Relaxed structures: amorphous C66B17Si17 at 2.040 g/cm³

A learned potential made each cell by melting and quenching, and DFT then relaxed it at 0 K.

A cell of the glass, at a fixed density (B18C68Si17), relaxed in r2SCAN+rVV10:
103
Lattice="10.6614 0 0 0 10.6614 0 0 0 10.6614" pbc="T T T"
C 5.985 4.671 0.093
Si 9.415 3.011 0.265
C 1.283 4.464 0.311
C 4.639 4.593 0.402
C 4.657 9.503 0.398
B 5.774 10.625 0.371
C 8.12 1.766 0.495
B 0.887 2.863 0.548
Si 10.35 5.51 0.519
C 1.875 9.92 0.849
Si 7.463 5.501 0.94
C 1.678 0.637 1.003
C 9.027 4.455 1.451
C 2.312 7.676 1.456
C 6.658 0.181 1.617
C 4.605 8.706 1.588
C 7.692 1.224 1.712
C 1.898 4.824 1.78
C 3.73 7.531 1.763
C 1.883 9.039 1.906
Si 3.767 4.646 2.045
Si 1.066 6.497 2.082
C 1.385 1.094 2.34
C 0.834 2.355 2.276
C 4.332 6.373 2.329
B 1.191 3.842 2.636
C 5.514 8.905 2.638
Si 6.19 6.525 2.714
C 6.473 9.97 2.68
C 8.305 1.647 2.979
Si 9.1 3.414 3.089
C 1.757 9.381 3.257
B 1.651 0.207 3.612
C 0.288 3.127 3.556
C 0.748 7.14 3.738
C 5.403 8.043 3.844
B 4.301 6.911 3.862
B 7.041 10.412 4.01
C 8.153 0.837 4.141
Si 4.552 3.613 4.131
C 1.593 8.297 4.148
Si 6.467 5.014 4.373
C 8.086 4.115 4.47
B 10.252 7.301 4.544
C 3.362 6.152 4.913
C 1.623 0.753 5.048
C 3.254 4.724 4.993
C 5.816 8.54 5.13
Si 1.121 2.606 5.23
C 6.168 9.918 5.169
C 9.248 7.971 5.305
C 8.85 0.989 5.407
C 2.094 8.254 5.473
C 8.316 3.463 5.646
C 2.177 4.167 5.726
C 2.521 6.884 5.782
C 8.892 9.039 5.834
B 9.345 2.367 5.944
C 6.157 5.957 5.922
Si 5.212 1.996 5.958
C 5.644 0.1 6.172
B 5.93 7.452 6.225
C 1.551 10.659 6.225
B 8.985 10.475 6.384
C 1.968 9.235 6.487
C 0.006 2.662 6.736
C 1.551 4.901 6.806
Si 6.966 3.337 6.939
C 6.279 5.096 6.986
C 1.994 6.291 6.951
B 0.3 4.114 7.398
Si 0.482 0.981 7.523
C 5.521 10.332 7.49
C 6.214 7.832 7.671
C 2.227 8.703 7.803
C 9.667 10.542 7.802
Si 4.082 2.368 7.976
C 2.1 7.216 8.088
C 6.083 9.152 8.089
C 6.291 5.496 8.355
B 5.278 0.809 8.511
C 9.935 4.614 8.5
C 6.59 6.824 8.66
C 4.66 3.882 8.91
B 9.267 9.616 8.854
B 2.662 9.76 8.905
Si 2.27 1.133 8.95
B 7.393 3.243 8.957
C 8.931 4.008 9.268
C 6.127 4.304 9.298
C 2.235 6.631 9.399
C 9.429 5.583 9.476
Si 7.015 9.703 9.555
C 6.138 0.769 9.76
Si 8.093 6.962 9.767
C 8.558 8.758 9.773
B 7.24 1.83 9.905
C 3.801 4.406 9.863
B 2.338 5.067 9.912
C 3.667 9.33 10.058
C 2.184 9.21 10.306
B 2.274 7.686 10.502
C 1.623 1.608 10.645

A cell of the glass, at a fixed density (B16C64Si17), relaxed in r2SCAN+rVV10:
97
Lattice="10.4925 0 0 0 10.4925 0 0 0 10.4925" pbc="T T T"
C 7.297 1.687 0.076
C 9.152 5.003 0.14
C 3.645 7.821 0.093
C 5.073 7.698 0.173
C 10.202 4.037 0.311
Si 8.558 0.379 0.485
C 5.019 2.184 0.645
Si 7.655 8.057 0.632
C 1.391 8.604 0.639
C 2.508 2.614 0.853
C 2.699 8.115 1.097
C 5.849 8.225 1.214
B 6.432 2.225 1.292
C 3.867 2.53 1.372
C 0.431 4.053 1.487
Si 9.137 6.192 1.504
C 0.32 8.553 1.645
C 1.517 3.203 1.819
C 0.162 7.167 1.893
C 9.453 0.477 1.969
B 9.741 9.384 2.251
C 10.42 5 2.538
C 4.095 2.808 2.718
C 0.805 6.271 2.667
B 2.893 7.79 2.672
B 5.375 8.474 2.654
C 6.616 2.607 2.774
B 10.219 0.554 3.137
C 1.685 3.171 3.239
C 8.919 8.6 3.334
C 5.367 2.884 3.385
C 1.921 6.811 3.455
C 4.069 8.367 3.476
C 3.013 2.959 3.65
Si 6.898 8.673 3.845
Si 8.055 2.709 4.023
Si 10.387 3.838 3.965
C 8.782 7.793 4.298
C 0.21 0.432 4.529
C 5.036 3.23 4.789
C 3.603 3.084 4.91
C 1.997 6.734 4.86
C 3.861 8.487 4.93
C 8.179 1.174 5.186
Si 6.766 10.487 5.17
B 1.192 0.133 5.495
B 9.468 0.325 5.504
C 7.398 3.786 5.526
C 10.305 4.893 5.548
C 2.823 7.738 5.539
C 8.558 7.31 5.631
C 5.887 3.785 5.759
B 1.078 5.852 5.827
B 7.209 8.229 5.803
Si 8.463 5.332 6.013
Si 4.843 9.744 6.154
Si 2.821 2.949 6.517
Si 8.074 2.289 6.663
Si 9.871 8.138 6.752
C 6.667 9.228 6.83
Si 0.633 3.849 6.875
C 5.272 4.496 6.902
Si 1.788 8.371 6.947
C 9.552 10.033 6.928
C 1.67 10.247 6.885
C 3.834 4.382 7.135
C 0.343 0.194 7.45
Si 3.299 0.696 7.372
C 1.516 5.513 7.442
C 9.761 2.624 7.498
C 3.066 5.424 7.678
C 6.011 5.453 7.662
C 7.555 5.594 7.686
Si 7.921 10.055 8.021
B 0.305 1.571 8.078
C 7.304 1.387 8.204
B 0.704 6.697 8.207
C 3.814 6.386 8.388
C 9.666 7.316 8.44
C 5.219 6.307 8.492
B 8.163 6.793 8.501
C 9.267 3.106 8.844
C 1.68 7.821 8.823
Si 8.351 4.681 9.111
B 3.549 1.553 9.209
B 3.076 7.418 9.224
B 8.1 2.159 9.306
C 6.342 1.475 9.392
C 0.968 2.235 9.376
B 9.873 8.547 9.438
C 5.834 7.09 9.532
C 7.2 7.248 9.574
C 4.986 1.767 9.765
C 10.409 3.078 9.787
C 0.898 8.587 9.813
C 8.623 9.493 9.79
C 2.282 2.143 10.014

A cell of the glass, at a fixed density (B18C68Si17), relaxed in r2SCAN+rVV10:
103
Lattice="10.6614 0 0 0 10.6614 0 0 0 10.6614" pbc="T T T"
C 7.799 7.112 0.034
C 2.203 8.798 0.005
Si 3.975 9.884 0.011
Si 3.51 7.294 0.179
C 9.888 1.843 0.393
Si 2.678 5.047 0.419
C 4.427 2.205 0.695
C 9.977 3.22 0.658
C 4.46 0.747 1.102
C 0.495 9.958 1.147
C 1.838 9.444 1.24
C 9.387 5.956 1.255
B 5.953 8.325 1.254
C 4.44 8.557 1.285
C 8.371 6.922 1.379
Si 6.211 0.047 1.595
Si 3.302 3.223 1.843
Si 10.426 0.889 1.911
B 10.372 3.798 2.023
B 3.274 0.499 2.148
C 10.085 5.268 2.236
C 2.437 1.71 2.447
C 2.62 9.659 2.51
C 7.872 7.43 2.637
C 6.552 7.946 2.617
C 3.829 8.813 2.581
C 1.024 1.709 2.941
Si 10.474 9.25 2.932
C 0.495 3.105 3.141
C 9.346 0.118 3.24
Si 7.555 0.69 3.351
C 10.508 5.926 3.38
B 3.45 2.022 3.739
B 10.201 7.421 3.742
C 1.609 9.619 3.694
C 5.818 8.112 3.824
C 4.408 8.462 3.804
Si 7.502 2.989 3.852
C 8.631 7.518 3.862
C 0.999 3.87 4.194
Si 5.297 2.482 4.313
C 0.619 5.243 4.314
Si 1.271 0.713 4.548
C 1.855 8.508 4.605
B 3.362 8.072 4.879
C 0.689 7.723 5.013
C 8.008 7.918 5.024
Si 9.698 0.578 5.139
B 2.185 3.383 5.074
C 6.545 8.154 5.108
C 2.612 1.86 5.158
B 1.305 6.235 5.215
Si 6.83 10.123 5.185
C 3.091 4.487 5.723
C 2.704 5.861 5.693
C 3.691 6.865 5.796
Si 8.916 2.845 5.858
C 8.599 10.029 6.122
B 3.761 1.558 6.153
C 4.87 2.72 6.18
C 4.359 4.151 6.229
B 10.376 8.067 6.195
C 8.808 8.402 6.234
C 4.902 6.537 6.436
B 5.973 7.65 6.531
C 5.122 5.202 6.857
C 7.417 10.599 6.897
C 3.937 0.279 6.952
B 6.144 2.509 7.045
Si 9.507 4.792 7.355
C 7.209 1.361 7.472
C 8.513 2.066 7.501
B 8.109 7.647 7.529
C 0.332 7.836 7.579
C 4.194 10.044 7.766
C 6.619 8.116 7.88
B 6.823 9.665 7.925
C 5.706 4.796 8.142
B 10.48 6.38 8.054
C 6.16 3.493 8.218
C 8.836 6.543 8.349
C 0.849 8.402 8.589
C 9.247 2.258 8.714
C 6.433 1.243 8.803
C 9.539 3.648 8.889
B 4.951 9.498 9.026
C 6.277 10.49 9.128
C 5.746 7.98 9.191
C 5.923 2.485 9.253
C 5.056 5.473 9.29
C 4.835 6.831 9.523
Si 0.655 5.498 9.74
C 9.472 1.325 9.803
C 8.573 6.398 9.764
C 1.017 8.97 9.808
B 9.342 10.43 10.036
B 4.386 4.378 10.123
C 9.739 4.119 10.214
C 4.965 2.916 10.291
C 9.527 5.57 10.54
C 6.703 8.08 10.5
C 10.651 9.694 10.48
Si 7.418 9.87 10.453
